Relaxed surfaces of TiV2Mo6 (P-31m)

Miller indices refer to the conventional cell with roughly a = 7.5 Å, c = 2.7 Å. A slab's termination, or an adsorbate's site, needn't be the most stable one. Unless it was free, the lattice is the bulk crystal's, which may come from another functional.

A (10-10) slab (12 Mo, 2 Ti and 4 V atoms), relaxed in r2SCAN with the first 6 atoms held:
18
Lattice="2.7452 0 0 0 7.5569 0 0 0 25.6074" pbc="T T F"
Ti 0 0 11.713
Mo 1.81 2.546 11.713
Mo 0.935 5.011 11.713
Mo 0.935 1.273 13.918
V 0 3.778 13.894
Mo 1.81 6.284 13.918
V 0 0 7.447
Mo 1.825 2.513 7.434
Mo 0.92 5.044 7.434
Mo 0.933 1.277 9.504
V 0 3.778 9.489
Mo 1.812 6.28 9.504
V 0 0 16.086
Mo 1.805 2.518 16.066
Mo 0.941 5.039 16.066
Mo 0.929 1.219 18.15
Mo 1.816 6.338 18.15
Ti 0 3.778 18.307

A (2-1-11) slab (30 Mo, 5 Ti and 10 V atoms), relaxed in r2SCAN:
45
Lattice="8.0401 0 0 -2.614 7.6033 0 0 0 23.6475" pbc="T T F"
Ti 4.463 6.253 7.311
Mo 0.897 1.256 7.43
V 3.552 1.235 7.495
Mo 6.228 1.275 7.483
Mo 2.67 3.741 7.469
Mo 5.352 3.697 7.46
V 0.013 3.761 7.495
Mo -0.819 6.305 7.483
Mo 1.756 6.264 7.46
Mo 2.713 0.012 9.618
Mo 1.813 2.541 9.587
V 4.488 2.546 9.594
Mo -0.871 2.569 9.618
Mo 6.293 5.047 9.596
V 0.948 5.072 9.594
Mo 3.615 5.065 9.619
Mo 2.727 7.592 9.596
Ti 5.423 7.599 9.567
Ti 0.937 1.313 11.824
Mo 3.651 1.318 11.837
Mo 6.264 1.309 11.811
Mo 0.059 3.881 11.837
Mo 2.751 3.855 11.801
V 5.42 3.852 11.824
Mo -0.799 6.349 11.811
V 1.881 6.378 11.824
Mo 4.549 6.375 11.847
Mo 2.746 0.058 14.03
Mo -0.838 2.615 14.03
Mo 3.686 5.165 14.029
Mo 0.061 0.086 14.06
V 5.427 0.081 14.054
Ti 1.878 2.631 14.081
Mo 4.574 2.638 14.052
V -1.688 5.158 14.054
Mo 1.008 5.183 14.052
Mo 0.978 1.37 16.217
Mo 3.686 1.351 16.165
V 6.362 1.392 16.152
Mo 0.079 3.926 16.165
Mo 5.545 3.967 16.188
V -0.752 6.469 16.152
Mo 1.948 6.533 16.188
Mo 4.631 6.489 16.179
Ti 2.838 3.977 16.336

A (11-20) slab (18 Mo, 3 Ti and 6 V atoms), relaxed in r2SCAN with the first 9 atoms held:
27
Lattice="2.7452 0 0 0 13.0889 0 0 0 24.8029" pbc="T T F"
V 0 2.181 11.128
Ti 0 6.544 11.128
V 0 10.907 11.128
Mo 1.81 0 12.361
Mo 1.81 4.34 12.401
Mo 1.81 8.749 12.401
Mo 0.935 2.205 13.634
Mo 0.935 10.884 13.634
Mo 0.935 6.544 13.674
Ti 0.178 0 7.417
V 0.068 4.349 7.568
V 0.068 8.74 7.568
Mo 1.833 2.187 8.629
Mo 1.83 6.544 8.564
Mo 1.833 10.902 8.629
Mo 0.921 4.341 9.846
Mo 0.921 8.747 9.846
Mo 0.954 0 9.881
Ti 0 0 14.945
V 0.026 4.364 14.95
V 0.026 8.725 14.95
Mo 1.769 2.188 16.181
Mo 1.783 6.544 16.155
Mo 1.769 10.901 16.181
Mo 0.821 4.366 17.229
Mo 0.821 8.723 17.229
Mo 0.866 0 17.312

A (10-11) slab (30 Mo, 5 Ti and 10 V atoms), relaxed in r2SCAN:
45
Lattice="7.5569 0 0 3.7784 7.0969 0 0 0 26.5503" pbc="T T F"
Mo 2.526 4.484 7.622
Mo 8.721 6.777 7.586
V 3.774 2.133 7.689
Ti 7.539 0.076 8.098
Mo 6.241 2.489 8.311
Mo 5.046 4.778 8.258
Mo 8.786 2.746 9.03
Mo 2.521 0.389 9.099
V 7.55 5.142 9.078
Mo 5.022 0.701 9.905
V 3.774 3.085 9.913
Mo 10.076 5.442 9.936
Ti 7.564 1.076 10.714
Mo 5.053 5.789 10.721
Mo 6.282 3.472 10.752
Mo 2.538 1.44 11.624
Mo 8.818 3.813 11.579
V 7.555 6.161 11.607
Mo 5.02 1.768 12.429
V 3.785 4.145 12.438
Mo 10.074 6.499 12.466
Ti 7.557 2.124 13.275
Mo 6.288 4.521 13.283
Mo 5.048 6.823 13.267
V 3.772 0.103 14.112
Mo 2.537 2.48 14.122
Mo 8.818 4.845 14.084
Mo 5.019 2.808 14.926
V 3.78 5.183 14.943
Mo 6.296 0.434 14.972
Mo 1.275 0.775 15.799
Ti 7.55 3.171 15.836
Mo 6.283 5.555 15.829
V 3.783 1.163 16.637
Mo 2.535 3.547 16.645
Mo 8.816 5.903 16.615
Mo 6.327 1.501 17.52
Mo 5.036 3.858 17.451
V 3.786 6.203 17.472
Mo 1.316 1.758 18.24
Mo 6.289 6.566 18.292
Ti 7.574 4.171 18.453
V 3.783 2.114 18.861
Mo 8.809 6.861 18.928
Mo 2.614 4.567 18.964

A (21-30) slab (60 Mo, 10 Ti and 20 V atoms), relaxed in r2SCAN with the first 36 atoms held:
90
Lattice="2.7452 0 0 0 39.9873 0 0 0 27.0679" pbc="T T F"
V 0 2.856 11.473
Mo 1.81 9.546 11.481
Mo 0.935 16.206 11.455
V 0 22.85 11.473
Mo 1.81 29.54 11.481
Mo 0.935 36.199 11.455
Mo 1.81 5.216 12.315
Mo 0.935 11.875 12.288
V 0 18.566 12.297
Mo 1.81 25.21 12.315
Mo 0.935 31.869 12.288
V 0 38.559 12.297
Mo 1.81 0.947 13.095
Mo 0.935 7.622 13.148
Ti 0 14.281 13.122
Mo 1.81 20.941 13.095
Mo 0.935 27.615 13.148
Ti 0 34.275 13.122
Mo 0.935 3.353 13.929
V 0 9.997 13.946
Mo 0.935 23.346 13.929
V 0 29.99 13.946
Mo 1.81 16.687 13.955
Mo 1.81 36.681 13.955
V 0 5.712 14.771
Mo 1.81 12.357 14.788
Mo 0.935 19.016 14.762
V 0 25.706 14.771
Mo 1.81 32.35 14.788
Mo 0.935 39.01 14.762
Ti 0 1.428 15.595
Mo 1.81 8.088 15.569
Mo 0.935 14.762 15.622
Ti 0 21.422 15.595
Mo 1.81 28.081 15.569
Mo 0.935 34.756 15.622
V 0.003 4.347 7.596
Mo 1.899 11.056 7.58
Mo 1.901 31.058 7.579
Mo 1.87 6.619 8.188
Ti 0.131 39.967 8.246
Mo 0.985 13.407 8.27
Ti 0.057 20.009 8.291
Mo 1.868 26.683 8.291
Mo 0.985 33.406 8.269
Mo 1.809 2.381 9.021
Mo 0.964 9.054 8.965
V 0.041 15.718 9.04
Mo 0.962 29.06 8.985
V 0.036 35.714 9.031
Mo 1.851 22.377 9.085
Mo 0.91 4.735 9.831
V 2.726 11.436 9.794
Mo 1.807 18.05 9.838
Mo 0.975 24.718 9.808
V 2.718 31.438 9.794
Mo 1.813 38.044 9.833
Ti 0.005 7.154 10.62
Mo 1.814 13.819 10.624
Ti 2.741 27.126 10.607
Mo 1.812 33.816 10.622
Mo 0.943 0.466 10.654
Mo 0.943 20.466 10.672
Mo 1.834 3.837 16.408
Mo 0.94 10.458 16.409
Mo 1.83 23.828 16.441
Mo 0.938 30.452 16.411
V 0.004 17.126 16.46
V 0.023 37.146 16.473
Mo 0.93 6.185 17.214
Mo 0.909 26.177 17.21
V 0.015 12.859 17.259
Mo 1.827 19.488 17.253
V 0.021 32.84 17.257
Mo 1.773 39.527 17.267
Mo 0.879 1.958 18.044
Mo 1.807 15.241 18.063
Mo 0.922 21.902 18.1
Mo 1.795 35.216 18.053
Ti 2.687 8.538 18.154
Ti 2.677 28.523 18.16
V 2.736 4.233 18.642
V 2.679 24.269 18.67
Mo 0.824 37.575 18.698
Mo 1.762 10.958 18.8
Mo 0.847 17.608 18.824
Mo 1.759 30.939 18.802
Mo 0.859 13.254 19.486
V 2.706 19.913 19.471
Mo 0.858 33.238 19.485

A (11-21) slab (30 Mo, 5 Ti and 10 V atoms), relaxed in r2SCAN:
45
Lattice="8.0401 0 0 -2.614 7.6033 0 0 0 25.0639" pbc="T T F"
Mo 3.99 1.755 7.566
Mo 0.363 4.344 7.566
Mo 4.722 6.617 7.591
Ti 0.899 1.26 7.987
V 5.317 3.605 8.244
V 1.681 6.2 8.244
Mo 5.972 0.799 8.823
Mo 2.423 3.395 8.815
Mo -1.186 5.907 8.823
Mo 2.995 0.431 9.564
Mo -0.566 2.973 9.564
Mo 3.88 5.436 9.575
V 4.492 2.515 10.341
V 0.918 5.065 10.341
Ti 5.421 7.596 10.28
Mo 1.506 2.111 11.043
Mo 6 4.599 11.05
Mo 2.398 7.17 11.05
Mo 6.53 1.659 11.817
Mo 2.967 4.158 11.82
Mo -0.555 6.714 11.817
V 3.545 1.226 12.532
V 0.007 3.751 12.532
Ti 4.489 6.29 12.532
Mo 0.584 0.818 13.244
Mo 5.062 3.318 13.247
Mo 1.492 5.865 13.247
Mo 5.591 0.378 14.014
Mo 2.045 2.866 14.021
Mo -1.461 5.41 14.014
V 7.1 2.461 14.723
V 0.019 7.514 14.723
Ti 3.556 4.983 14.784
Mo 4.117 2.004 15.5
Mo 0.556 4.545 15.5
Mo 5.098 7.143 15.489
Mo 1.128 1.581 16.249
Mo 5.62 4.178 16.241
Mo 2.124 6.672 16.241
V 6.275 1.371 16.82
V -0.743 6.38 16.82
Ti 2.652 3.716 17.077
Mo 3.189 0.632 17.498
Mo -0.439 3.221 17.498
Mo 4.255 5.963 17.473

A (3-1-21) slab (72 Mo, 12 Ti and 24 V atoms), relaxed in r2SCAN:
108
Lattice="8.0401 0 0 -3.3534 18.3782 0 0 0 25.7392" pbc="T T F"
Ti 4.578 18.248 7.39
Mo 1.947 18.249 7.585
Mo -0.641 18.295 7.602
Mo -2.512 15.883 8.07
V 0.184 15.945 8.115
Mo 2.877 15.861 8.09
Mo -0.842 6.675 8.215
V 1.913 6.71 8.212
Mo 4.502 6.726 8.198
Mo 0.021 4.336 8.635
Mo 2.732 4.327 8.592
Mo 1.108 13.478 8.635
V 5.38 4.341 8.665
V 3.755 13.496 8.685
Mo -1.614 13.564 8.675
Ti 0.947 1.861 9.067
Ti -0.78 10.978 9.066
Mo 6.276 1.819 9.163
Mo 3.675 1.872 9.18
Mo 1.964 11.032 9.249
Mo 4.538 11.02 9.241
Mo 0.156 8.531 9.797
V 2.84 8.577 9.816
Mo 5.486 8.609 9.81
Mo -1.54 17.731 9.823
V 1.173 17.74 9.814
Mo 3.824 17.743 9.856
Mo 1.028 6.128 10.435
Mo 3.717 6.115 10.439
V 6.385 6.116 10.412
Mo -0.674 15.305 10.446
Mo 2.018 15.256 10.421
V 4.689 15.282 10.432
Ti 1.88 3.623 10.989
Mo 4.592 3.64 11.018
Mo 7.215 3.615 11.009
Ti 0.196 12.786 10.999
Mo 5.534 12.79 11.021
Mo 2.913 12.818 11.055
Mo 2.753 1.145 11.642
V 5.434 1.173 11.638
Mo 1.07 10.327 11.621
Mo -1.606 10.356 11.643
V 3.758 10.358 11.619
Mo 0.063 1.174 11.658
V -0.746 7.915 12.253
Mo 4.634 7.918 12.253
Mo 1.938 7.95 12.27
V -2.413 17.09 12.291
Mo 0.259 17.13 12.284
Mo 2.954 17.093 12.251
Mo 0.096 5.428 12.862
Ti 2.81 5.427 12.877
Mo 5.526 5.436 12.885
Mo -1.578 14.621 12.854
Ti 1.137 14.63 12.863
Mo 3.851 14.628 12.877
V 6.36 2.966 13.448
Mo 3.689 2.927 13.455
Mo 0.993 2.964 13.488
Mo -0.687 12.139 13.486
Mo 2.01 12.107 13.47
V 4.693 12.142 13.486
V 1.867 0.505 14.101
Mo 4.548 0.533 14.097
Mo 7.237 0.505 14.081
V 0.189 9.699 14.12
Mo 2.877 9.73 14.118
Mo 5.553 9.701 14.096
Mo 1.034 7.239 14.684
Ti 3.751 7.271 14.74
Mo 6.454 7.267 14.719
Mo -0.644 16.417 14.722
Ti 2.068 16.434 14.75
Mo 4.772 16.442 14.731
V -0.742 4.774 15.308
Mo 1.929 4.801 15.318
Mo 4.621 4.752 15.293
V -2.438 13.941 15.327
Mo 0.23 13.942 15.3
Mo 2.919 13.928 15.304
Mo 0.124 2.314 15.883
V 2.774 2.317 15.926
Mo 5.487 2.325 15.917
Mo -1.539 11.448 15.929
V 1.108 11.48 15.923
Mo 3.791 11.526 15.942
Mo -0.591 9.036 16.498
Mo 1.983 9.025 16.491
Mo -2.329 18.238 16.576
Mo 0.272 18.185 16.559
Ti 4.727 9.079 16.673
Ti 3.001 18.195 16.672
Mo 5.561 6.493 17.064
V 0.192 6.561 17.055
Mo 2.84 6.579 17.104
V -1.433 15.715 17.075
Mo 1.216 15.73 17.147
Mo 3.926 15.72 17.104
Mo -0.555 13.331 17.541
V 2.034 13.346 17.527
Mo 4.789 13.382 17.524
V 3.763 4.111 17.624
Mo 1.07 4.196 17.649
Mo 6.459 4.173 17.669
Mo 4.588 1.762 18.138
Mo 2 1.808 18.154
Ti 7.409 1.809 18.349

A (11-22) slab (48 Mo, 8 Ti and 16 V atoms), relaxed in r2SCAN:
72
Lattice="8.0401 0 0 0 13.0889 0 0 0 23.7773" pbc="T T F"
Ti 3.647 6.544 7.318
Mo 1.003 2.33 7.544
Mo 1.003 10.758 7.544
V 3.624 2.236 7.628
Mo 6.313 2.222 7.6
Mo 0.959 6.544 7.564
Mo 6.396 6.544 7.601
V 3.624 10.853 7.628
Mo 6.313 10.867 7.6
Ti 0.027 0 8.542
Mo 5.328 0 8.65
Mo 2.715 0 8.693
V 0.07 4.374 8.703
Mo 2.709 4.378 8.715
Mo 5.406 4.372 8.664
V 0.07 8.715 8.703
Mo 2.709 8.711 8.715
Mo 5.406 8.717 8.664
Mo 1.792 2.208 9.935
V 4.464 2.193 9.928
Ti 4.498 6.544 9.931
Mo 1.792 10.881 9.935
V 4.464 10.896 9.928
Mo 7.155 2.193 9.957
Mo 1.794 6.544 9.955
Mo 7.207 6.544 9.988
Mo 7.155 10.896 9.957
Ti 0.914 0 11.228
Mo 3.634 0 11.241
Mo 6.252 0 11.2
Mo 6.31 4.348 11.216
Mo 6.31 8.74 11.216
Mo 3.615 4.346 11.277
V 0.937 4.364 11.261
V 0.937 8.725 11.261
Mo 3.615 8.743 11.277
Mo 2.748 2.199 12.501
V 5.426 2.18 12.517
Mo 2.729 6.544 12.536
Ti 5.449 6.544 12.549
Mo 2.748 10.89 12.501
V 5.426 10.909 12.517
Mo 0.054 2.196 12.561
Mo 0.111 6.544 12.577
Mo 0.054 10.893 12.561
Ti 1.865 0 13.847
Mo 4.569 0 13.822
Mo 7.196 0 13.79
Mo 4.571 4.337 13.842
V 1.899 4.351 13.849
Mo 7.248 4.351 13.82
V 1.899 8.738 13.849
Mo 7.248 8.737 13.82
Mo 4.571 8.752 13.842
Mo 0.957 2.172 15.113
Mo 3.654 2.166 15.063
V 6.293 2.17 15.075
Mo 1.035 6.544 15.128
Mo 3.649 6.544 15.084
Mo 0.957 10.917 15.113
Mo 3.654 10.923 15.063
V 6.293 10.918 15.075
Ti 6.337 6.544 15.236
V 2.739 4.308 16.149
V 2.739 8.781 16.149
Mo 5.405 0 16.213
Mo 8.008 0 16.176
Mo 5.36 4.214 16.233
Mo 0.05 4.322 16.178
Mo 0.05 8.767 16.178
Mo 5.36 8.875 16.233
Ti 2.716 0 16.46

A (5-1-41) slab (54 Mo, 9 Ti and 18 V atoms), relaxed in r2SCAN:
81
Lattice="8.0401 0 0 0.1979 13.3284 0 0 0 24.8991" pbc="T T F"
Ti 6.206 8.749 7.377
Mo 1.152 13.29 7.502
V 3.47 0.007 7.563
Mo 6.128 0.094 7.575
Mo 3.503 4.425 7.566
Mo 6.202 4.397 7.597
V 0.918 4.452 7.602
Mo 0.969 8.84 7.582
Mo 3.58 8.801 7.569
Ti 7.302 11.097 8.526
Mo 1.821 2.191 8.61
V 4.461 2.239 8.643
Mo 7.136 2.245 8.639
Mo 1.988 11.112 8.648
Mo 4.584 11.073 8.639
Mo 7.22 6.608 8.652
V 1.864 6.67 8.662
Mo 4.531 6.662 8.661
Ti 0.027 0.004 9.851
Mo 2.731 0.02 9.935
Mo 5.355 0.008 9.909
V 5.434 4.446 9.878
Mo 0.083 4.482 9.901
Mo 2.769 4.457 9.904
Mo 0.132 8.88 9.895
V 2.837 8.883 9.882
Mo 5.497 8.906 9.927
Ti 0.931 2.238 11.192
Mo 6.263 2.241 11.189
Mo 3.647 2.262 11.2
Mo 0.991 6.737 11.176
Mo 3.693 6.69 11.164
V 6.36 6.706 11.169
Mo 1.072 11.105 11.188
V 3.757 11.135 11.179
Mo 6.426 11.138 11.195
Ti 1.875 4.496 12.45
Mo 7.201 4.487 12.424
Mo 4.624 8.939 12.417
Mo 1.924 8.98 12.439
V 7.289 8.951 12.44
Mo 1.826 0.011 12.46
V 4.501 0.04 12.459
Mo 7.166 0.052 12.483
Mo 4.588 4.504 12.475
Mo 0.056 2.301 13.735
Mo 2.758 2.254 13.723
V 5.429 2.285 13.73
Mo 0.102 6.729 13.699
Mo 5.527 6.75 13.71
Ti 2.819 6.754 13.707
V 0.19 11.185 13.72
Mo 2.875 11.214 13.711
Mo 5.561 11.182 13.704
V 0.913 0.108 15.017
Mo 3.617 0.111 15.004
Mo 6.292 0.085 14.972
Mo 0.981 4.534 14.996
Mo 3.667 4.509 14.998
V 6.355 4.545 15.021
Mo 1.018 8.971 14.964
Ti 3.723 8.987 15.048
Mo 6.435 8.983 14.99
V 1.885 2.322 16.237
Mo 7.258 2.329 16.238
Mo 4.569 2.383 16.247
Mo 4.653 6.746 16.26
Mo 1.928 6.8 16.289
V 7.328 6.752 16.257
Mo 1.959 11.207 16.252
Mo 7.403 11.246 16.26
Ti 4.686 11.222 16.373
Mo 0.169 0.19 17.33
Mo 2.78 0.151 17.317
V 2.832 4.539 17.298
Mo 0.247 4.566 17.334
Mo 5.587 4.594 17.302
Mo 5.661 8.897 17.324
V 0.279 8.984 17.336
Mo 2.795 9.029 17.397
Ti 5.583 0.242 17.522

A (20-21) slab (60 Mo, 10 Ti and 20 V atoms), relaxed in r2SCAN:
90
Lattice="9.3408 0 0 3.2272 13.8221 0 0 0 25.2761" pbc="T T F"
Ti 10.894 13.046 7.41
Mo 4.791 12.849 7.555
Mo 7.853 12.93 7.619
Mo 9.392 11.052 8.137
Mo 3.182 11.062 8.172
V 6.285 11.101 8.177
Mo 6.234 3.962 8.296
Mo 3.079 4.076 8.294
V 9.397 4.227 8.37
Mo 7.724 2.136 8.828
Mo 1.583 2.183 8.829
V 4.67 2.154 8.827
Mo 4.662 9.041 8.837
V 10.97 9.006 8.863
Mo 7.899 9.058 8.851
Ti 6.251 6.947 9.296
Ti 0.006 0.022 9.412
Mo 9.419 6.989 9.417
Mo 3.114 0.003 9.462
Mo 6.225 0.013 9.495
Mo 3.158 6.996 9.482
Mo 4.702 4.836 10.184
V 1.632 4.861 10.178
Mo 7.874 4.856 10.194
V 7.906 11.765 10.227
Mo 10.989 11.751 10.2
Mo 4.807 11.74 10.26
Mo 3.204 2.802 10.935
V 6.302 2.768 10.924
Mo 9.38 2.8 10.905
V 3.236 9.685 10.886
Mo 6.321 9.699 10.879
Mo 9.486 9.718 10.896
Ti 7.898 7.625 11.519
Mo 11.029 7.628 11.537
Ti 1.61 0.72 11.589
Mo 4.737 0.718 11.576
Mo 7.832 0.723 11.625
Mo 4.782 7.629 11.573
Mo 6.311 5.541 12.26
Mo 9.474 5.549 12.298
V 3.224 5.562 12.283
Mo 3.261 12.452 12.292
Mo 6.422 12.462 12.306
V 9.512 12.493 12.284
Mo 1.651 3.503 12.978
Mo 4.814 3.511 13.016
V 7.901 3.49 12.993
V 4.84 10.381 12.992
Mo 7.93 10.412 12.97
Mo 11.091 10.423 12.984
Mo 6.343 1.423 13.703
Mo 9.437 1.425 13.739
Mo 3.293 8.329 13.651
Mo 6.388 8.334 13.7
Ti 9.514 8.332 13.687
Ti 3.227 1.427 13.758
Mo 7.921 6.25 14.341
Mo 1.745 6.253 14.371
V 4.823 6.284 14.352
Mo 4.866 13.156 14.38
Mo 8.031 13.175 14.397
V 11.116 13.19 14.39
V 6.447 11.11 15.049
Mo 9.545 11.134 15.016
Mo 3.25 4.196 15.082
Mo 6.423 4.216 15.092
V 9.493 4.191 15.098
Mo 3.363 11.123 15.076
Mo 7.967 2.056 15.794
Mo 4.9 9.039 15.781
Mo 8.01 9.049 15.814
Mo 1.706 2.064 15.859
Ti 11.118 9.03 15.864
Ti 4.873 2.106 15.98
V 0.155 0.046 16.413
Mo 6.463 0.011 16.439
Mo 3.4 6.916 16.448
V 6.455 6.898 16.449
Mo 9.542 6.869 16.448
Mo 6.453 13.816 16.425
V 1.727 4.826 16.906
Mo 8.046 4.976 16.982
Mo 4.891 5.09 16.98
Mo 4.96 11.822 17.139
V 8.067 11.773 17.099
Mo 11.17 11.812 17.104
Mo 6.499 9.944 17.657
Mo 9.561 10.026 17.721
Ti 3.458 9.828 17.866
